Relaxed structures from a DFT study of these cases:
- bis(ethylcyclopentadienyl)ruthenium adsorbed on a full inhibitor layer of butanal (bound by butanal → C4H7O* + ½ H2; 4.0 per nm²) on bare W(110)
- the reaction Ru(EtCp)2 → C14H17Ru* + H* (by C-H scission; Ru(EtCp)2 = bis(ethylcyclopentadienyl)ruthenium) at a full inhibitor layer of butanal (bound by butanal → C4H7O* + ½ H2; 4.0 per nm²) on bare W(110)
- the reaction [C4H7O]* + Ru(EtCp)2 → EtCp* + [C4H7O]Ru(EtCp)* (Ru(EtCp)2 = bis(ethylcyclopentadienyl)ruthenium) at a full inhibitor layer of butanal (bound by butanal → C4H7O* + ½ H2; 4.0 per nm²) on bare W(110)
- the reaction Ru(EtCp)2 → Ru(EtCp)* + EtCp* (Ru(EtCp)2 = bis(ethylcyclopentadienyl)ruthenium) at a full inhibitor layer of butanal (bound by butanal → C4H7O* + ½ H2; 4.0 per nm²) on bare W(110)
- bis(ethylcyclopentadienyl)ruthenium adsorbed on a full inhibitor layer of butanal (bound by butanal → C4H7O* + ½ H2; 4.0 per nm²), less one molecule per cell, on bare W(110)
- the reaction Ru(EtCp)2 → C14H17Ru* + H* (by C-H scission; Ru(EtCp)2 = bis(ethylcyclopentadienyl)ruthenium) at a full inhibitor layer of butanal (bound by butanal → C4H7O* + ½ H2; 4.0 per nm²), less one molecule per cell, on bare W(110)

They can include metastable forms and reference structures, such as a clean host or a free molecule. Learned potentials proposed many of the starting structures, and made any amorphous part.

A slab (C34H53O5RuW84), relaxed in r2SCAN+rVV10 with the first 42 atoms held:
177
Lattice="12.9382 0 0 -5.9863 11.47 0 0 0 30" pbc="T T F"
W 3.862 0.273 6
W 11.586 0.819 6
W 6.373 1.365 6
W 1.159 1.912 6
W 8.883 2.458 6
W 3.669 3.004 6
W -1.545 3.55 6
W 6.179 4.096 6
W 0.965 4.643 6
W 8.69 5.189 6
W 3.476 5.735 6
W -1.738 6.281 6
W 5.986 6.827 6
W 0.772 7.374 6
W 8.497 7.92 6
W 3.283 8.466 6
W -1.931 9.012 6
W 5.793 9.558 6
W 0.579 10.104 6
W -4.635 10.651 6
W 3.09 11.197 6
W 0 0 8.235
W 7.724 0.546 8.235
W 2.51 1.092 8.235
W 10.235 1.639 8.235
W 5.021 2.185 8.235
W -0.193 2.731 8.235
W 7.531 3.277 8.235
W 2.317 3.823 8.235
W 10.042 4.37 8.235
W 4.828 4.916 8.235
W -0.386 5.462 8.235
W 7.338 6.008 8.235
W 2.124 6.554 8.235
W -3.09 7.101 8.235
W 4.635 7.647 8.235
W -0.579 8.193 8.235
W 7.145 8.739 8.235
W 1.931 9.285 8.235
W -3.283 9.832 8.235
W 4.441 10.378 8.235
W -0.772 10.924 8.235
W 6.375 1.351 10.414
W 8.697 5.177 10.415
W -1.952 9.016 10.447
W 3.083 11.204 10.45
W 3.863 0.268 10.482
W 11.604 0.822 10.483
W 1.17 1.906 10.474
W 8.879 2.464 10.477
W 3.655 3.015 10.497
W -1.542 3.555 10.455
W 6.182 4.084 10.491
W 0.958 4.647 10.475
W 3.482 5.721 10.486
W -1.752 6.291 10.484
W 5.968 6.817 10.491
W 0.758 7.382 10.456
W 8.495 7.902 10.48
W 3.272 8.464 10.473
W 5.8 9.541 10.476
W 0.565 10.11 10.483
W -4.648 10.647 10.493
W 10.26 1.642 12.559
W 5.04 2.16 12.617
W 7.544 3.257 12.587
W -0.381 5.45 12.562
W 7.323 5.959 12.614
W -3.094 7.12 12.6
W 1.934 9.272 12.572
W -3.304 9.811 12.622
W -0.786 10.914 12.606
W 2.518 1.066 12.688
W 2.301 3.835 12.661
W 4.592 7.637 12.657
W 7.097 8.728 12.719
W 4.412 10.397 12.707
W 6.954 11.461 12.658
W 7.711 0.525 12.773
W -0.175 2.715 12.798
W 10.024 4.362 12.772
W 4.818 4.913 12.794
W 2.108 6.582 12.769
W -0.618 8.182 12.796
C 9.553 0.417 14.427
O 3.567 4.064 14.368
C -1.151 4.27 14.446
O 5.927 8.085 14.35
C 1.182 8.075 14.469
H 10.06 1.424 14.615
H 2.759 1.647 14.635
C 3.905 1.641 14.56
H -0.602 5.246 14.65
C 6.363 5.692 14.63
C 6.846 7.072 14.615
O 8.199 0.507 14.697
C 4.398 2.993 14.674
O 10.429 4.421 14.701
O -0.18 8.215 14.714
H 1.726 9.047 14.693
H 5.26 5.719 14.816
C 4.359 10.746 14.899
H -1.032 11.202 14.881
C -0.437 3.092 14.97
C 1.891 6.88 14.958
H 12.271 0.256 15.051
H 7.092 3.737 15.248
H 7.595 7.366 15.345
H -2.386 9.301 15.28
H -1.16 2.399 15.405
H 1.171 6.178 15.386
H 3.739 10.019 15.429
C 4.517 0.573 15.473
H 5.104 3.24 15.454
H 1.441 4.015 15.506
H 3.778 7.785 15.483
C 7.095 4.779 15.608
H 8.149 5.071 15.631
C 5.651 11.026 15.64
H 6.215 10.094 15.716
H 6.419 1.535 15.901
C 0.696 3.346 15.948
C 3.055 7.081 15.909
H 3.711 0.088 16.035
H 3.58 6.125 16.012
H -2.134 6.738 16.035
C -3.024 8.794 15.992
H 1.217 2.398 16.13
C 5.594 1.06 16.431
C -2.876 7.431 16.401
H -4.481 10.372 16.632
C -4.112 9.36 16.725
H 6.014 0.217 16.977
C 11.423 0.152 17.031
H 10.832 1.071 16.985
H 5.463 4.511 17.035
C 6.501 4.856 17.013
H -0.293 4.893 17.118
H 5.181 1.765 17.158
H 2.13 8.549 17.217
C 0.203 3.929 17.273
C 2.614 7.571 17.287
H 6.504 5.891 17.36
C 9.068 7.166 17.396
H 12.374 0.388 17.519
C 8.292 8.358 17.6
H 7.072 4.252 17.723
H 1.895 6.878 17.734
H 4.897 10.914 17.666
H -0.52 3.263 17.75
H 0.185 9.619 17.78
H 8.929 6.225 17.906
H 6.187 8.329 17.871
H 1.031 4.088 17.97
H 3.463 7.665 17.969
Ru -2.556 8.734 18.115
C 7.088 8.52 18.474
C -0.546 9.44 18.553
H 7.022 9.568 18.782
H -1.586 11.415 18.768
H -0.216 7.281 19.05
C -1.492 10.381 19.064
C -0.762 8.197 19.222
H 7.022 6.563 19.426
C 7.079 7.617 19.702
C -2.302 9.728 20.048
C -1.84 8.376 20.143
H 6.223 7.838 20.342
H 7.992 7.755 20.282
H -3.864 11.143 20.305
H -2.244 7.619 20.8
C -3.341 10.386 20.897
H -4.093 9.65 21.196
H 3.988 0.324 21.862
C -2.731 11.034 22.142
H 2.488 0.039 22.755
H -2.218 10.289 22.753

A slab (C34H53O5RuW84), relaxed in r2SCAN+rVV10 with the first 42 atoms held:
177
Lattice="12.9382 0 0 -5.9863 11.47 0 0 0 30" pbc="T T F"
W 3.862 0.273 6
W 11.586 0.819 6
W 6.373 1.365 6
W 1.159 1.912 6
W 8.883 2.458 6
W 3.669 3.004 6
W -1.545 3.55 6
W 6.179 4.096 6
W 0.965 4.643 6
W 8.69 5.189 6
W 3.476 5.735 6
W -1.738 6.281 6
W 5.986 6.827 6
W 0.772 7.374 6
W 8.497 7.92 6
W 3.283 8.466 6
W -1.931 9.012 6
W 5.793 9.558 6
W 0.579 10.104 6
W -4.635 10.651 6
W 3.09 11.197 6
W 0 0 8.235
W 7.724 0.546 8.235
W 2.51 1.092 8.235
W 10.235 1.639 8.235
W 5.021 2.185 8.235
W -0.193 2.731 8.235
W 7.531 3.277 8.235
W 2.317 3.823 8.235
W 10.042 4.37 8.235
W 4.828 4.916 8.235
W -0.386 5.462 8.235
W 7.338 6.008 8.235
W 2.124 6.554 8.235
W -3.09 7.101 8.235
W 4.635 7.647 8.235
W -0.579 8.193 8.235
W 7.145 8.739 8.235
W 1.931 9.285 8.235
W -3.283 9.832 8.235
W 4.441 10.378 8.235
W -0.772 10.924 8.235
W 6.377 1.351 10.41
W 8.698 5.178 10.413
W -1.954 9.014 10.444
W 3.084 11.204 10.45
W 3.863 0.268 10.482
W 11.605 0.823 10.484
W 1.17 1.906 10.473
W 8.879 2.464 10.477
W 3.659 3.015 10.497
W -1.542 3.556 10.455
W 6.183 4.084 10.488
W 0.958 4.647 10.474
W 3.482 5.723 10.487
W -1.752 6.292 10.484
W 5.967 6.815 10.494
W 0.757 7.383 10.455
W 8.494 7.902 10.481
W 3.273 8.466 10.472
W 5.8 9.541 10.479
W 0.566 10.11 10.48
W -4.648 10.648 10.493
W 10.255 1.643 12.559
W 5.033 2.153 12.621
W 7.544 3.257 12.582
W 2.289 3.836 12.65
W -0.383 5.45 12.564
W 7.324 5.958 12.613
W -3.095 7.125 12.604
W 1.933 9.276 12.57
W -3.3 9.816 12.623
W -0.783 10.905 12.589
W 2.523 1.074 12.693
W 4.594 7.643 12.659
W 7.099 8.733 12.72
W 4.409 10.4 12.714
W -5.984 11.463 12.657
W 7.705 0.528 12.776
W -0.177 2.717 12.802
W 10.023 4.364 12.769
W 4.817 4.903 12.807
W 2.11 6.589 12.762
W -0.619 8.181 12.801
C 9.536 0.424 14.435
O 3.529 4.149 14.373
C -1.16 4.27 14.445
O 5.937 8.079 14.35
C 1.187 8.072 14.47
H 10.042 1.431 14.621
C 3.919 1.726 14.556
C 6.37 5.687 14.632
C 6.856 7.066 14.617
O 8.18 0.516 14.702
H 2.781 1.68 14.665
C 4.384 3.092 14.651
O 10.419 4.425 14.699
H -0.608 5.244 14.653
O -0.175 8.197 14.716
H 1.719 9.05 14.69
H 5.268 5.721 14.819
C 4.344 10.752 14.906
C -0.452 3.091 14.971
C 1.918 6.889 14.953
H 12.254 0.265 15.055
H 7.094 3.723 15.228
H -1.469 11.216 15.186
H 7.606 7.361 15.345
H -1.178 2.399 15.402
H 5.087 3.327 15.442
H 1.219 6.171 15.39
H 3.724 10.026 15.438
C 4.593 0.784 15.546
H 1.423 4.011 15.521
H 3.766 7.875 15.451
H -2.326 9.287 15.453
H 5.663 1.018 15.581
C 7.1 4.762 15.6
H 8.154 5.051 15.624
C 5.642 11.028 15.642
H 6.21 10.098 15.706
H 3.674 6.197 15.947
C 3.096 7.124 15.88
C 0.674 3.345 15.958
H -2.137 6.662 15.977
H 1.191 2.397 16.148
C -2.973 8.738 16.122
C -2.861 7.339 16.405
H 2.917 0.649 16.918
C 3.982 0.894 16.938
C -4.051 9.258 16.901
H -4.403 10.28 16.899
C 11.425 0.138 17.042
H 10.832 1.056 17.013
H 5.469 4.482 17.029
C 6.509 4.819 17.008
H -0.326 4.896 17.114
H 4.084 1.912 17.323
C 0.169 3.934 17.277
C 2.675 7.55 17.284
H 2.056 8.451 17.257
H 6.521 5.846 17.375
C 9.072 7.007 17.37
H 12.38 0.367 17.523
H 4.463 0.207 17.631
H 7.078 4.198 17.704
C 8.324 8.195 17.68
H 4.905 10.892 17.673
H -0.558 3.268 17.75
H 8.915 6.027 17.796
H 2.094 6.76 17.767
H 3.545 7.757 17.915
H 6.222 8.097 17.916
H 0.99 4.094 17.981
Ru -2.518 8.448 18.235
H -0.004 9.932 18.158
H 0.105 7.265 18.531
C 7.103 8.315 18.538
C -0.63 9.36 18.828
H 6.998 9.36 18.844
C -0.566 7.947 19.029
H 7.17 6.36 19.493
H -1.571 5.464 19.744
C -1.676 9.871 19.659
H -1.978 10.904 19.745
C 7.095 7.414 19.766
C -1.571 7.572 19.98
H 6.175 7.543 20.338
H 7.942 7.649 20.412
C -2.248 8.773 20.372
C -1.794 6.197 20.524
H -2.85 6.074 20.779
H -3.052 8.836 21.09
H 0.133 6.026 21.509
C -0.926 5.924 21.754
H -1.092 4.916 22.137
H -1.151 6.634 22.552

A slab (C34H53O5RuW84), relaxed in r2SCAN+rVV10 with the first 42 atoms held:
177
Lattice="12.9382 0 0 -5.9863 11.47 0 0 0 30" pbc="T T F"
W 3.862 0.273 6
W 11.586 0.819 6
W 6.373 1.365 6
W 1.159 1.912 6
W 8.883 2.458 6
W 3.669 3.004 6
W -1.545 3.55 6
W 6.179 4.096 6
W 0.965 4.643 6
W 8.69 5.189 6
W 3.476 5.735 6
W -1.738 6.281 6
W 5.986 6.827 6
W 0.772 7.374 6
W 8.497 7.92 6
W 3.283 8.466 6
W -1.931 9.012 6
W 5.793 9.558 6
W 0.579 10.104 6
W -4.635 10.651 6
W 3.09 11.197 6
W 0 0 8.235
W 7.724 0.546 8.235
W 2.51 1.092 8.235
W 10.235 1.639 8.235
W 5.021 2.185 8.235
W -0.193 2.731 8.235
W 7.531 3.277 8.235
W 2.317 3.823 8.235
W 10.042 4.37 8.235
W 4.828 4.916 8.235
W -0.386 5.462 8.235
W 7.338 6.008 8.235
W 2.124 6.554 8.235
W -3.09 7.101 8.235
W 4.635 7.647 8.235
W -0.579 8.193 8.235
W 7.145 8.739 8.235
W 1.931 9.285 8.235
W -3.283 9.832 8.235
W 4.441 10.378 8.235
W -0.772 10.924 8.235
W 6.377 1.354 10.406
W 8.702 5.188 10.418
W 0.757 7.375 10.449
W 3.086 11.205 10.447
W 3.854 0.255 10.487
W 11.602 0.822 10.483
W 1.168 1.898 10.465
W 8.878 2.466 10.477
W 3.657 3.012 10.484
W -1.547 3.552 10.453
W 6.183 4.086 10.48
W 0.952 4.641 10.468
W 3.481 5.718 10.475
W -1.751 6.282 10.487
W 5.966 6.819 10.487
W 8.507 7.926 10.517
W 3.27 8.469 10.463
W -1.953 9.013 10.473
W 5.8 9.541 10.475
W 0.566 10.112 10.477
W -4.644 10.65 10.503
W 10.252 1.637 12.561
W 5.013 2.171 12.601
W 7.535 3.26 12.572
W 2.273 3.824 12.628
W -0.392 5.421 12.57
W 7.303 5.956 12.599
W 4.577 7.64 12.633
W 1.943 9.277 12.567
W -0.776 10.915 12.592
W -5.976 11.45 12.638
W 2.525 1.068 12.693
W 2.115 6.579 12.733
W -3.099 7.064 12.652
W -0.562 8.133 12.749
W 7.077 8.742 12.728
W 4.402 10.41 12.721
W 7.692 0.526 12.754
W -0.182 2.699 12.797
W 10.024 4.35 12.777
W 4.796 4.89 12.8
W -3.308 9.8 12.851
H -1.593 9.66 13.696
O 5.852 8.058 14.315
C 9.498 0.43 14.427
O 3.465 4.17 14.356
C 3.932 1.762 14.544
C -1.163 4.237 14.464
C 1.228 8.006 14.476
H 10.024 1.421 14.633
C 4.355 3.145 14.629
C 6.3 5.657 14.575
C 6.762 7.038 14.568
O 8.142 0.55 14.681
H 2.794 1.697 14.65
O 10.412 4.381 14.712
H -0.613 5.201 14.697
O -0.123 8.065 14.692
H 1.732 9.004 14.683
H 5.198 5.672 14.771
H -2.337 7.004 14.862
C -3.537 8.949 14.891
C 4.253 10.733 14.913
H -0.871 11.424 14.897
C -0.466 3.038 14.969
C 1.987 6.848 14.951
H 12.175 0.174 15.194
H 7.053 3.72 15.2
H 7.485 7.32 15.313
C -3.108 7.628 15.331
H -1.2 2.35 15.394
H 5.046 3.422 15.411
H 1.31 6.1 15.372
H 3.847 7.826 15.409
H 3.582 10.026 15.408
C 4.638 0.773 15.475
H 1.418 3.931 15.535
C 7.064 4.765 15.545
H 8.116 5.058 15.52
C 5.5 10.968 15.736
H 6.452 1.915 15.777
H 6.023 10.015 15.829
H 3.753 6.148 15.905
C 3.183 7.08 15.853
C 0.663 3.263 15.96
C -4.355 9.414 15.987
H -4.816 10.39 16.016
H 3.878 0.249 16.062
H 1.171 2.306 16.131
C 5.708 1.384 16.369
H 0.205 9.984 16.45
C -3.756 7.268 16.565
H 6.254 0.616 16.909
H 5.499 4.508 17.049
C 6.528 4.869 16.969
C 8.4 8.399 16.988
Ru -2.444 8.867 16.988
C 11.203 0.074 17.123
H 10.656 1.019 17.056
H 5.273 2.071 17.1
H -0.337 4.791 17.14
H 9.272 6.319 17.074
H 0.022 7.417 17.208
C 0.163 3.829 17.29
H 6.521 5.915 17.279
C 2.835 7.512 17.276
H 2.296 8.462 17.289
C -0.4 9.611 17.262
H 12.129 0.26 17.675
H 7.141 4.3 17.672
C -0.492 8.245 17.666
H 4.605 10.851 17.707
H -0.559 3.155 17.756
H 2.209 6.77 17.778
H 6.438 8.341 17.792
H 3.745 7.637 17.871
H 0.987 3.985 17.992
C -1.271 10.369 18.104
H -1.424 11.435 18.092
C 7.467 8.484 18.156
H 7.498 9.505 18.549
C -1.41 8.173 18.758
H 7.537 6.462 18.963
C -1.897 9.492 19.035
H -1.696 7.272 19.283
C 7.753 7.484 19.271
H 8.803 7.519 19.558
H -3.417 10.744 19.828
H 7.146 7.699 20.152
C -2.75 9.948 20.174
H -3.387 9.135 20.525
H -1.272 11.301 21.016
C -1.893 10.461 21.334
H -1.227 9.677 21.7
H -2.517 10.794 22.165

A slab (C34H53O5RuW84), relaxed in r2SCAN+rVV10 with the first 42 atoms held:
177
Lattice="12.9382 0 0 -5.9863 11.47 0 0 0 30" pbc="T T F"
W 3.862 0.273 6
W 11.586 0.819 6
W 6.373 1.365 6
W 1.159 1.912 6
W 8.883 2.458 6
W 3.669 3.004 6
W -1.545 3.55 6
W 6.179 4.096 6
W 0.965 4.643 6
W 8.69 5.189 6
W 3.476 5.735 6
W -1.738 6.281 6
W 5.986 6.827 6
W 0.772 7.374 6
W 8.497 7.92 6
W 3.283 8.466 6
W -1.931 9.012 6
W 5.793 9.558 6
W 0.579 10.104 6
W -4.635 10.651 6
W 3.09 11.197 6
W 0 0 8.235
W 7.724 0.546 8.235
W 2.51 1.092 8.235
W 10.235 1.639 8.235
W 5.021 2.185 8.235
W -0.193 2.731 8.235
W 7.531 3.277 8.235
W 2.317 3.823 8.235
W 10.042 4.37 8.235
W 4.828 4.916 8.235
W -0.386 5.462 8.235
W 7.338 6.008 8.235
W 2.124 6.554 8.235
W -3.09 7.101 8.235
W 4.635 7.647 8.235
W -0.579 8.193 8.235
W 7.145 8.739 8.235
W 1.931 9.285 8.235
W -3.283 9.832 8.235
W 4.441 10.378 8.235
W -0.772 10.924 8.235
W 6.376 1.35 10.409
W 8.705 5.189 10.421
W 3.084 11.204 10.446
W 3.852 0.253 10.495
W 11.601 0.823 10.481
W 1.171 1.902 10.468
W 8.88 2.465 10.475
W 3.656 3.01 10.484
W -1.544 3.555 10.452
W 6.185 4.085 10.482
W 0.955 4.644 10.469
W 3.481 5.718 10.475
W -1.751 6.288 10.483
W 5.968 6.817 10.485
W 0.757 7.379 10.45
W 8.505 7.924 10.515
W 3.271 8.468 10.464
W -1.956 9.011 10.464
W 5.801 9.54 10.472
W 0.563 10.109 10.476
W -4.648 10.653 10.504
W 10.256 1.639 12.558
W 5.026 2.166 12.596
W 7.545 3.256 12.575
W 2.279 3.823 12.631
W -0.379 5.437 12.563
W 7.307 5.956 12.601
W 4.577 7.635 12.634
W 1.936 9.272 12.559
W -0.778 10.898 12.601
W 2.531 1.073 12.707
W 2.115 6.582 12.748
W -3.093 7.088 12.665
W -0.589 8.167 12.75
W 7.063 8.729 12.719
W 4.413 10.403 12.716
W 6.931 11.445 12.653
W 7.709 0.531 12.76
W -0.186 2.719 12.787
W 10.023 4.353 12.771
W 4.799 4.89 12.791
W -3.268 9.768 12.839
H -4.302 11.234 13.772
O 5.856 8.056 14.322
C 9.514 0.417 14.424
O 3.494 4.144 14.358
C 3.951 1.74 14.537
C -1.154 4.242 14.454
C 1.215 8.05 14.454
H 10.035 1.412 14.625
H 2.811 1.707 14.637
C 4.382 3.119 14.63
C 6.307 5.658 14.58
C 6.771 7.039 14.571
O 8.159 0.53 14.687
O 10.425 4.401 14.705
H -0.595 5.208 14.672
O -0.142 8.168 14.675
H 1.746 9.036 14.66
H 5.206 5.673 14.778
H -2.266 6.959 14.905
C -3.422 8.927 14.88
C 4.285 10.727 14.906
H -0.907 11.353 14.866
C -0.458 3.049 14.967
C 1.946 6.88 14.958
H 12.196 0.2 15.159
H 7.07 3.719 15.199
H 7.5 7.323 15.31
C -3.037 7.599 15.344
C 4.637 0.726 15.45
H -1.189 2.364 15.399
H 5.081 3.392 15.404
H 1.252 6.156 15.393
H 3.825 7.827 15.393
H 3.629 10.014 15.41
H 1.421 3.96 15.513
C 7.071 4.763 15.549
H 8.121 5.062 15.532
H 6.465 1.855 15.723
C 5.541 10.978 15.711
C 3.154 7.094 15.849
H 6.081 10.034 15.794
C 0.68 3.281 15.945
H 3.708 6.152 15.892
C -4.266 9.412 15.955
H -4.719 10.394 15.968
H 3.877 0.218 16.052
H 1.203 2.33 16.107
C 5.736 1.315 16.324
H 0.277 9.919 16.517
C -3.722 7.264 16.563
H 6.294 0.54 16.84
H 10.698 1.018 17.045
H 5.499 4.477 17.04
C 6.523 4.854 16.969
C 8.441 8.409 16.956
Ru -2.398 8.854 17.005
C 11.259 0.081 17.102
H 5.318 1.992 17.074
H -0.331 4.788 17.141
H 9.282 6.32 17.085
C 0.19 3.836 17.283
H 6.496 5.9 17.282
H 0.037 7.368 17.313
C 2.839 7.534 17.277
H 2.307 8.488 17.298
C -0.35 9.57 17.323
H 12.191 0.279 17.64
H 7.139 4.294 17.676
C -0.475 8.212 17.744
H 6.458 8.367 17.705
H 4.682 10.848 17.695
H -0.515 3.148 17.758
H 2.22 6.798 17.796
H 3.763 7.654 17.851
H 1.019 4.006 17.974
C 7.477 8.511 18.097
C -1.228 10.356 18.129
H -1.359 11.424 18.098
H 7.5 9.535 18.482
C -1.426 8.172 18.811
H 7.542 6.493 18.915
C -1.897 9.504 19.054
C 7.727 7.519 19.228
H -1.742 7.284 19.34
H 8.761 7.571 19.566
H -3.33 10.87 19.807
H 7.075 7.727 20.078
C -2.773 9.997 20.159
H -3.511 9.244 20.435
H -1.214 11.145 21.147
C -1.947 10.375 21.392
H -1.403 9.509 21.773
H -2.587 10.753 22.191

A slab (C20H35O5W84), relaxed in r2SCAN+rVV10 with the first 42 atoms held:
144
Lattice="12.9382 0 0 -5.9863 11.47 0 0 0 25" pbc="T T F"
W 3.862 0.273 6
W 11.586 0.819 6
W 6.373 1.365 6
W 1.159 1.912 6
W 8.883 2.458 6
W 3.669 3.004 6
W -1.545 3.55 6
W 6.179 4.096 6
W 0.965 4.643 6
W 8.69 5.189 6
W 3.476 5.735 6
W -1.738 6.281 6
W 5.986 6.827 6
W 0.772 7.374 6
W 8.497 7.92 6
W 3.283 8.466 6
W -1.931 9.012 6
W 5.793 9.558 6
W 0.579 10.104 6
W -4.635 10.651 6
W 3.09 11.197 6
W 0 0 8.235
W 7.724 0.546 8.235
W 2.51 1.092 8.235
W 10.235 1.639 8.235
W 5.021 2.185 8.235
W -0.193 2.731 8.235
W 7.531 3.277 8.235
W 2.317 3.823 8.235
W 10.042 4.37 8.235
W 4.828 4.916 8.235
W -0.386 5.462 8.235
W 7.338 6.008 8.235
W 2.124 6.554 8.235
W -3.09 7.101 8.235
W 4.635 7.647 8.235
W -0.579 8.193 8.235
W 7.145 8.739 8.235
W 1.931 9.285 8.235
W -3.283 9.832 8.235
W 4.441 10.378 8.235
W -0.772 10.924 8.235
W 6.374 1.35 10.415
W 8.696 5.175 10.415
W -1.952 9.016 10.446
W 3.862 0.269 10.479
W 11.602 0.822 10.482
W 1.168 1.909 10.473
W 8.878 2.463 10.477
W 3.652 3.017 10.499
W -1.541 3.555 10.454
W 6.179 4.083 10.493
W 0.961 4.647 10.476
W 3.482 5.721 10.487
W -1.751 6.292 10.484
W 5.969 6.818 10.489
W 0.758 7.381 10.457
W 8.495 7.902 10.478
W 3.273 8.462 10.476
W 5.798 9.541 10.476
W 0.564 10.109 10.487
W -4.651 10.647 10.487
W 3.082 11.203 10.451
W 10.257 1.642 12.558
W 5.052 2.153 12.618
W 7.544 3.256 12.593
W -0.374 5.454 12.561
W 7.326 5.96 12.614
W -3.092 7.125 12.6
W 1.935 9.271 12.574
W -3.312 9.806 12.612
W -0.792 10.918 12.611
W 2.508 1.055 12.675
W 2.313 3.837 12.679
W 4.6 7.634 12.66
W 7.102 8.726 12.72
W 4.412 10.396 12.709
W 6.95 11.459 12.657
W 7.712 0.526 12.778
W -0.175 2.715 12.791
W 10.028 4.364 12.767
W 4.828 4.922 12.778
W 2.111 6.575 12.778
W -0.625 8.183 12.816
C 9.551 0.42 14.43
O 3.633 3.965 14.351
C -1.146 4.274 14.442
O 5.942 8.076 14.36
C 3.888 1.539 14.545
C 1.191 8.079 14.467
H 10.057 1.429 14.615
H 2.74 1.586 14.62
H -0.6 5.254 14.641
C 6.38 5.682 14.642
C 6.858 7.062 14.625
O 8.197 0.509 14.701
C 4.428 2.868 14.689
O 10.436 4.425 14.695
O -0.171 8.222 14.719
H 1.737 9.049 14.689
H 5.28 5.693 14.838
H -1.011 11.093 14.803
C 4.364 10.752 14.9
H 12.266 0.28 15.038
C -0.427 3.099 14.962
C 1.897 6.885 14.962
H 7.097 3.717 15.222
C 4.453 0.408 15.41
H -1.143 2.404 15.403
H 1.174 6.189 15.394
H 7.609 7.358 15.356
H 3.751 10.022 15.433
H 5.123 3.097 15.486
H 1.451 4.031 15.476
H 3.779 7.795 15.49
C 7.132 4.756 15.592
H 8.192 5.026 15.58
C 5.66 11.043 15.632
H 6.235 10.118 15.704
H -2.379 11.324 15.832
C 0.719 3.352 15.924
C 3.051 7.101 15.922
H 6.315 1.294 16.094
H 1.25 2.407 16.088
H 3.575 6.148 16.051
C 5.425 0.817 16.507
C 11.437 0.167 17.025
H 10.838 1.08 16.984
C 6.595 4.816 17.021
H 5.537 4.543 17.065
H -0.267 4.875 17.123
H -0.231 11.402 17.052
H 4.948 1.497 17.216
H 2.085 8.586 17.181
C 0.245 3.918 17.262
C 2.589 7.621 17.282
H 6.687 5.828 17.421
H 12.39 0.407 17.504
H -0.459 3.238 17.748
H 7.147 4.141 17.677
H 1.882 6.929 17.745
H 4.92 10.925 17.662
H 1.084 4.083 17.943
H 3.432 7.752 17.965
